Relaxed surfaces of Pd13Te2 (P-1)

Miller indices refer to the conventional cell with roughly a = 6.3 Å, b = 6.4 Å, c = 7.0 Å, alpha = 68.1°, beta = 70.0°, gamma = 84.1°. A slab's termination, or an adsorbate's site, needn't be the most stable one. Unless it was free, the lattice is the bulk crystal's, which may come from another functional.

A (113) slab (52 Pd and 8 Te atoms), relaxed in RPBE:
60
Lattice="8.5264 0 0 4.3427 12.4803 0 0 0 21.759" pbc="T T F"
Te 5.569 9.886 7.199
Pd 0.244 0.068 7.349
Pd 3 5.1 7.339
Pd 8.629 5.124 7.293
Pd 5.855 0.138 7.37
Pd 3.037 0.216 7.434
Pd 1.565 2.615 7.439
Pd 4.444 2.658 7.382
Pd 5.824 5.15 7.429
Pd 4.344 7.532 7.387
Pd 7.245 7.629 7.376
Pd 10.052 7.62 7.373
Pd 11.45 10.078 7.397
Te 7.25 2.631 7.461
Pd 8.606 10.186 7.49
Te 10.088 5.909 9.433
Pd 7.399 1.005 9.64
Pd 4.644 10.962 9.625
Pd 4.494 1.051 9.684
Pd 3.104 3.518 9.703
Pd 5.959 3.548 9.732
Pd 4.47 6.014 9.743
Pd 7.356 6.039 9.725
Pd 5.91 8.479 9.66
Pd 8.761 8.531 9.738
Pd 10.271 10.998 9.715
Pd 1.65 1.038 9.797
Pd 8.782 3.516 9.776
Pd 3.059 8.479 9.751
Te 7.503 11.159 9.884
Te 5.875 1.778 11.875
Pd 3.108 1.939 12.044
Pd 4.617 4.407 12.021
Pd 1.793 4.459 12.008
Pd 6.022 6.898 12.034
Pd 8.909 6.924 12.016
Pd 4.596 9.422 11.983
Pd 7.42 9.39 12.027
Pd 11.728 11.899 11.962
Pd 8.734 1.975 12.134
Pd 7.469 4.459 12.099
Pd 10.274 9.419 12.056
Pd 5.98 11.932 12.119
Pd 8.884 11.886 12.075
Te 3.29 7.028 12.326
Pd 5.999 0.241 14.325
Pd 4.773 2.751 14.269
Pd 7.554 7.787 14.33
Te 6.128 10.307 14.298
Pd 11.814 10.323 14.32
Pd 3.181 0.319 14.389
Pd 0.265 0.389 14.41
Pd 1.928 2.86 14.362
Pd 3.327 5.318 14.386
Pd 6.134 5.308 14.383
Pd 9.035 5.406 14.372
Pd 10.379 7.838 14.42
Pd 8.935 10.28 14.377
Pd 4.749 7.813 14.466
Te 7.81 3.052 14.56

A (113) slab with O2H added as an adsorbate (1 H, 2 O, 52 Pd and 8 Te atoms), relaxed in RPBE with the first 30 atoms held:
63
Lattice="8.5264 0 0 -4.1837 12.4803 0 0 0 21.759" pbc="T T F"
Te -2.957 9.886 5.949
Pd 0.103 5.124 6.043
Pd 0.244 0.068 6.099
Pd 5.855 0.138 6.12
Pd 4.444 2.658 6.132
Pd 3 5.1 6.089
Pd 4.344 7.532 6.137
Pd -1.281 7.629 6.126
Pd 1.525 7.62 6.123
Pd 2.924 10.078 6.147
Pd 3.037 0.216 6.184
Pd 1.565 2.615 6.189
Te 7.25 2.631 6.211
Pd 5.824 5.15 6.179
Pd 0.079 10.186 6.24
Te 1.562 5.909 8.183
Pd 7.399 1.005 8.39
Pd 4.494 1.051 8.434
Pd -2.616 8.479 8.41
Pd 4.644 10.962 8.375
Pd 1.65 1.038 8.547
Pd 0.256 3.516 8.526
Pd 3.104 3.518 8.453
Pd 5.959 3.548 8.482
Pd -1.17 6.039 8.475
Pd 4.47 6.014 8.493
Pd 0.235 8.531 8.488
Pd 3.059 8.479 8.501
Pd 1.745 10.998 8.465
Te -1.023 11.159 8.634
Te 5.881 1.757 10.606
Pd 4.577 9.407 10.728
Pd 3.196 11.901 10.731
Pd 3.123 1.932 10.815
Pd 1.79 4.438 10.783
Pd 4.605 4.397 10.782
Pd -1.072 4.451 10.835
Pd 0.374 6.909 10.762
Pd 5.995 6.896 10.781
Pd -1.122 9.381 10.771
Pd 1.738 9.395 10.801
Pd 0.365 11.871 10.833
Pd -2.553 11.926 10.857
Pd 0.252 1.988 10.956
Te 3.265 6.951 11.159
Pd 4.974 2.644 12.967
Te -2.442 10.28 13.041
Pd 5.986 0.095 13.143
Pd 3.163 0.239 13.132
Pd 6.137 5.338 13.12
Pd 0.468 5.386 13.116
Pd -0.987 7.774 13.076
Pd 0.369 10.222 13.123
Pd 3.258 10.262 13.074
Pd 0.231 0.3 13.175
Pd 1.87 2.75 13.176
Pd 3.323 5.326 13.189
Pd 1.815 7.827 13.205
Pd 4.739 7.824 13.247
Te -0.784 3.046 13.295
O 3.376 3.51 14.495
O 3.155 3.546 15.982
H 3.498 2.662 16.22

A (113) slab with O2H added as an adsorbate (1 H, 2 O, 52 Pd and 8 Te atoms), relaxed in RPBE with the first 30 atoms held:
63
Lattice="8.5264 0 0 -4.1837 12.4803 0 0 0 21.759" pbc="T T F"
Te -2.957 9.886 5.949
Pd 0.103 5.124 6.043
Pd 0.244 0.068 6.099
Pd 5.855 0.138 6.12
Pd 4.444 2.658 6.132
Pd 3 5.1 6.089
Pd 4.344 7.532 6.137
Pd -1.281 7.629 6.126
Pd 1.525 7.62 6.123
Pd 2.924 10.078 6.147
Pd 3.037 0.216 6.184
Pd 1.565 2.615 6.189
Te 7.25 2.631 6.211
Pd 5.824 5.15 6.179
Pd 0.079 10.186 6.24
Te 1.562 5.909 8.183
Pd 7.399 1.005 8.39
Pd 4.494 1.051 8.434
Pd -2.616 8.479 8.41
Pd 4.644 10.962 8.375
Pd 1.65 1.038 8.547
Pd 0.256 3.516 8.526
Pd 3.104 3.518 8.453
Pd 5.959 3.548 8.482
Pd -1.17 6.039 8.475
Pd 4.47 6.014 8.493
Pd 0.235 8.531 8.488
Pd 3.059 8.479 8.501
Pd 1.745 10.998 8.465
Te -1.023 11.159 8.634
Te 5.872 1.762 10.633
Pd 3.218 11.869 10.711
Pd 3.1 1.937 10.798
Pd -1.095 4.427 10.846
Pd 1.76 4.428 10.769
Pd 4.589 4.399 10.775
Pd 0.354 6.896 10.756
Pd 6.011 6.887 10.786
Pd -1.072 9.38 10.832
Pd 1.753 9.396 10.785
Pd 4.596 9.426 10.781
Pd -2.514 11.914 10.836
Pd 0.38 11.865 10.846
Pd 0.188 1.946 10.901
Te 3.296 6.992 11.063
Pd 6.09 0.562 13.014
Te -2.451 10.272 13.035
Pd 0.383 0.296 13.14
Pd 3.212 0.359 13.118
Pd 1.82 2.825 13.135
Pd 4.557 2.856 13.103
Pd 6.063 5.254 13.144
Pd 0.437 5.36 13.114
Pd -1.042 7.713 13.084
Pd 1.785 7.766 13.12
Pd 3.241 10.277 13.092
Pd 3.236 5.303 13.155
Pd 4.694 7.749 13.223
Pd 0.364 10.237 13.15
Te -0.814 3.018 13.35
O 1.804 10.525 14.749
O 1.873 11.956 15.223
H 0.977 12.058 15.605
